Relaxed structures: Fm-3m Pt(100) on I4/mmm Ba3In2O6(001)

9 cells of Pt(100) on 4 of Ba3In2O6(001), with [01-1] along [010]; the film is strained by +0.4% and +0.4% in the plane and −0.7% along its normal. The learned potential PET-MAD placed the film on the substrate, for up to three pairs of terminations. DFT then relaxed up to 6 Å on each side of the interface, with the rest of the substrate held and the rest of the film rigid, and the same atoms of each slab alone.

The interface (Ba36In24O72Pt54), relaxed in r2SCAN+rVV10:
186
Lattice="8.3855 0 0 0 8.3855 0 0 0 56" pbc="T T F"
O 2.092 2.101 6.925
O 6.285 2.101 6.925
O 2.092 6.294 6.925
O 6.285 6.294 6.925
Ba 0.002 4.19 7.246
Ba 4.194 4.19 7.246
Ba 0.002 8.383 7.246
Ba 4.194 8.383 7.246
In 2.096 2.098 8.984
In 6.289 2.098 8.984
In 2.096 6.29 8.984
In 6.289 6.29 8.984
O 2.096 0.001 9.384
O 6.288 0.001 9.384
O -0.001 2.096 9.381
O 4.192 2.096 9.381
O 2.096 4.193 9.384
O 6.288 4.193 9.384
O -0.001 6.288 9.381
O 4.192 6.288 9.381
Ba 4.192 4.191 11.192
Ba 8.384 4.191 11.192
Ba 4.192 8.384 11.192
Ba 8.384 8.384 11.192
O 2.096 0 13.006
O 6.289 0 13.006
O 0 2.096 13.006
O 4.193 2.096 13.006
O 2.096 4.193 13.006
O 6.289 4.193 13.006
O 0 6.289 13.006
O 4.193 6.289 13.006
In 2.096 2.096 13.4
In 6.289 2.096 13.4
In 2.096 6.289 13.4
In 6.289 6.289 13.4
Ba 0 0 15.144
Ba 4.193 0 15.144
Ba 0 4.193 15.144
Ba 4.193 4.193 15.144
O 2.096 2.096 15.482
O 6.289 2.096 15.482
O 2.096 6.289 15.482
O 6.289 6.289 15.482
O 0 0 17.69
O 4.193 0 17.69
O 0 4.193 17.69
O 4.193 4.193 17.69
Ba 2.096 2.096 18.028
Ba 6.289 2.096 18.028
Ba 2.096 6.289 18.028
Ba 6.289 6.289 18.028
In 0 0 19.772
In 4.193 0 19.772
In 0 4.193 19.772
In 4.193 4.193 19.772
O 2.096 0 20.166
O 6.289 0 20.166
O 0 2.096 20.166
O 4.193 2.096 20.166
O 2.096 4.193 20.166
O 6.289 4.193 20.166
O 0 6.289 20.166
O 4.193 6.289 20.166
Ba 2.096 2.096 21.972
Ba 6.289 2.096 21.972
Ba 2.096 6.289 21.972
Ba 6.289 6.289 21.972
O 2.096 0 23.779
O 6.289 0 23.779
O 0 2.096 23.779
O 4.193 2.096 23.779
O 2.096 4.193 23.779
O 6.289 4.193 23.779
O 0 6.289 23.779
O 4.193 6.289 23.779
In 0 0 24.173
In 4.193 0 24.173
In 0 4.193 24.173
In 4.193 4.193 24.173
Ba 2.096 2.096 25.917
Ba 6.289 2.096 25.917
Ba 2.096 6.289 25.917
Ba 6.289 6.289 25.917
O 0 0 26.255
O 4.193 0 26.255
O 0 4.193 26.255
O 4.193 4.193 26.255
O 2.096 2.096 28.463
O 6.289 2.096 28.463
O 2.096 6.289 28.463
O 6.289 6.289 28.463
Ba 0 0 28.801
Ba 4.193 0 28.801
Ba 0 4.193 28.801
Ba 4.193 4.193 28.801
In 2.096 2.096 30.545
In 6.289 2.096 30.545
In 2.096 6.289 30.545
In 6.289 6.289 30.545
O 2.096 0 30.939
O 6.289 0 30.939
O 0 2.096 30.939
O 4.193 2.096 30.939
O 2.096 4.193 30.939
O 6.289 4.193 30.939
O 0 6.289 30.939
O 4.193 6.289 30.939
Ba -0.001 0.001 32.739
Ba 0 4.193 32.707
Ba 4.192 4.193 32.739
Ba 4.192 0 32.753
O 8.384 2.095 34.513
O 2.097 4.193 34.509
O 6.287 4.193 34.506
O 8.384 6.291 34.503
O 2.098 0 34.578
O 6.285 0 34.58
O 4.191 2.094 34.575
O 4.191 6.292 34.582
In 2.094 2.099 34.901
In 6.289 2.099 34.9
In 2.093 6.288 34.9
In 6.29 6.287 34.899
Ba 8.383 4.197 36.561
Ba 4.192 4.191 36.739
Ba 0 8.383 36.739
Ba 4.19 0.006 36.803
O 2.074 2.123 36.983
O 6.306 2.132 36.983
O 6.333 6.249 36.981
O 2.047 6.258 36.982
Pt 1.552 2.637 38.958
Pt 6.828 2.636 38.96
Pt 1.557 5.751 38.965
Pt 6.822 5.753 38.966
Pt 1.387 0.002 39.633
Pt 6.991 0.002 39.633
Pt 4.189 2.803 39.634
Pt 4.189 5.585 39.632
Pt 4.189 0.001 39.773
Pt 8.383 4.189 40.571
Pt 8.381 1.612 41.313
Pt 2.576 4.194 41.312
Pt 5.803 4.194 41.311
Pt 8.381 6.771 41.31
Pt 2.713 1.478 41.472
Pt 5.665 1.477 41.472
Pt 2.712 6.91 41.472
Pt 5.665 6.91 41.472
Pt 1.352 0.001 43.297
Pt 4.189 0 43.331
Pt 7.024 0.001 43.298
Pt 1.358 2.831 43.325
Pt 4.189 2.837 43.297
Pt 7.019 2.831 43.326
Pt 1.358 5.556 43.325
Pt 4.189 5.551 43.297
Pt 7.019 5.556 43.326
Pt 2.791 1.398 45.241
Pt 5.586 1.398 45.241
Pt 8.381 1.398 45.241
Pt 2.791 4.193 45.241
Pt 5.586 4.193 45.241
Pt 8.381 4.193 45.241
Pt 2.791 6.989 45.241
Pt 5.586 6.989 45.241
Pt 8.381 6.989 45.241
Pt 1.395 0 47.188
Pt 4.19 0 47.188
Pt 6.985 0 47.188
Pt 1.395 2.795 47.188
Pt 4.19 2.795 47.188
Pt 6.985 2.795 47.188
Pt 1.395 5.59 47.188
Pt 4.19 5.59 47.188
Pt 6.985 5.59 47.188
Pt 2.793 1.4 49.087
Pt 5.588 1.4 49.087
Pt 8.383 1.4 49.087
Pt 2.793 4.195 49.087
Pt 5.588 4.195 49.087
Pt 8.383 4.195 49.087
Pt 2.793 6.99 49.087
Pt 5.588 6.99 49.087
Pt 8.383 6.99 49.087

The strained slab of Fm-3m Pt(100) alone (Pt54), relaxed in r2SCAN+rVV10:
54
Lattice="8.3855 0 0 0 8.3855 0 0 0 23.04" pbc="T T F"
Pt 1.391 0.001 6.717
Pt 4.186 0.001 6.717
Pt 6.981 0.001 6.717
Pt 1.39 2.796 6.717
Pt 4.186 2.796 6.717
Pt 6.981 2.796 6.717
Pt 1.39 5.591 6.717
Pt 4.186 5.591 6.717
Pt 6.981 5.591 6.717
Pt 2.788 1.398 8.629
Pt 5.584 1.398 8.629
Pt 8.379 1.398 8.63
Pt 2.788 4.193 8.629
Pt 5.583 4.193 8.629
Pt 8.379 4.194 8.63
Pt 2.788 6.989 8.629
Pt 5.584 6.989 8.629
Pt 8.379 6.989 8.63
Pt 1.39 0 10.564
Pt 4.185 0 10.564
Pt 6.98 0 10.564
Pt 1.39 2.795 10.564
Pt 4.185 2.795 10.564
Pt 6.98 2.795 10.564
Pt 1.39 5.59 10.564
Pt 4.185 5.59 10.564
Pt 6.98 5.59 10.564
Pt 2.788 1.397 12.492
Pt 5.583 1.397 12.492
Pt 8.378 1.397 12.492
Pt 2.788 4.192 12.492
Pt 5.583 4.192 12.492
Pt 8.378 4.192 12.492
Pt 2.788 6.987 12.492
Pt 5.583 6.987 12.492
Pt 8.378 6.987 12.492
Pt 1.391 -0.001 14.439
Pt 4.186 -0.001 14.439
Pt 6.981 -0.001 14.439
Pt 1.391 2.794 14.439
Pt 4.186 2.794 14.439
Pt 6.981 2.794 14.439
Pt 1.391 5.59 14.439
Pt 4.186 5.59 14.439
Pt 6.981 5.59 14.439
Pt 2.79 1.399 16.337
Pt 5.585 1.399 16.337
Pt 8.38 1.399 16.337
Pt 2.79 4.194 16.337
Pt 5.585 4.194 16.337
Pt 8.38 4.194 16.337
Pt 2.79 6.989 16.337
Pt 5.585 6.989 16.337
Pt 8.38 6.989 16.337
